Relaxed structures: P21/m Ta2Se3(10-1) on Fm-3m HfO2(110)

1 cell of Ta2Se3(10-1) on 2 of HfO2(110), with [010] along [1-10]; the film is strained by +4.3% and +1.7% in the plane and −1.9% along its normal. The learned potential PET-MAD placed the film on the substrate, for up to three pairs of terminations. DFT then relaxed up to 6 Å on each side of the interface, with the rest of the substrate held and the rest of the film rigid, and the same atoms of each slab alone.

The interface (22 Hf, 44 O, 12 Se and 8 Ta atoms), relaxed in r2SCAN+rVV10:
86
Lattice="3.5624 0 0 0 10.0759 0 0 0 43.2" pbc="T T F"
O 1.782 1.212 6.695
O 1.782 3.824 6.692
O 1.782 6.25 6.695
O 1.782 8.862 6.692
Hf 0.001 5.034 6.95
Hf 0.001 10.072 6.95
Hf 1.783 2.517 8.347
Hf 1.783 7.554 8.347
O 0.001 1.262 8.52
O 0.002 3.763 8.518
O 0.001 6.3 8.52
O 0.002 8.801 8.518
O 1.782 1.262 10.3
O 1.782 3.783 10.299
O 1.782 6.3 10.3
O 1.782 8.821 10.299
Hf 3.561 0 10.371
Hf 3.561 5.038 10.371
O 0 1.259 12.085
Hf 1.781 2.519 12.085
O 0 3.779 12.085
O 0 6.297 12.085
Hf 1.781 7.557 12.085
O 0 8.816 12.085
Hf 0 0 13.866
O 1.781 1.259 13.866
O 1.781 3.779 13.866
Hf 0 5.038 13.866
O 1.781 6.297 13.866
O 1.781 8.816 13.866
O 0 1.259 15.647
Hf 1.781 2.519 15.647
O 0 3.779 15.647
O 0 6.297 15.647
Hf 1.781 7.557 15.647
O 0 8.816 15.647
Hf 0 0 17.428
O 1.781 1.259 17.428
O 1.781 3.779 17.428
Hf 0 5.038 17.428
O 1.781 6.297 17.428
O 1.781 8.816 17.428
O 0 1.259 19.21
Hf 1.781 2.519 19.21
O 0 3.779 19.21
O 0 6.297 19.21
Hf 1.781 7.557 19.21
O 0 8.816 19.21
O 1.798 1.06 20.914
Hf 0.015 0.014 20.951
O 1.767 3.6 20.978
Hf 3.551 4.935 20.976
O 1.787 8.606 21.028
O 1.764 6.105 21.219
O 0.045 1.448 22.717
O 0.005 8.99 22.745
O 3.528 4.003 22.797
Hf 1.805 2.617 22.928
Hf 1.764 7.68 22.919
O 3.517 6.56 23.389
Hf 0.093 0.088 24.403
O 1.87 1.202 24.449
O 1.701 3.847 24.51
O 1.795 8.801 24.582
Hf 3.522 4.993 24.743
O 1.498 5.942 25.717
Se 1.128 0.729 27.202
Se 3.122 3.96 27.302
Se 3.096 7.92 27.547
Ta 1.335 6.064 27.819
Ta 1.281 2.665 28.832
Ta 2.943 0.155 28.981
Ta 3.022 6.97 29.961
Se 1.259 5.128 30.248
Se 3.059 2.142 30.562
Se 1.23 8.934 30.682
Se 3.018 6.867 33.004
Se 1.236 3.662 33.106
Se 3.023 0.699 33.263
Ta 1.241 8.884 33.597
Ta 1.236 5.602 34.727
Ta 3.015 3.075 34.837
Ta 3.014 9.898 35.595
Se 1.234 8.087 36.118
Se 1.238 1.703 36.368
Se 3.015 5.016 36.487

The strained slab of P21/m Ta2Se3(10-1) alone (12 Se and 8 Ta atoms), relaxed in r2SCAN+rVV10:
20
Lattice="3.5624 0 0 0 10.0759 0 0 0 22.4" pbc="T T F"
Se 1.251 0.787 6.505
Se 3.032 4.09 6.588
Se 3.034 7.796 6.893
Ta 1.252 5.97 7.398
Ta 1.25 2.734 8.143
Ta 3.032 0.157 8.271
Ta 3.031 6.96 9.386
Se 1.249 5.104 9.759
Se 3.031 2.118 9.864
Se 1.251 8.963 10
Se 3.031 6.882 12.379
Se 1.249 3.677 12.481
Se 3.036 0.714 12.638
Ta 1.254 8.899 12.972
Ta 1.249 5.617 14.101
Ta 3.028 3.09 14.212
Ta 3.027 9.914 14.97
Se 1.247 8.102 15.493
Se 1.251 1.718 15.743
Se 3.028 5.031 15.862
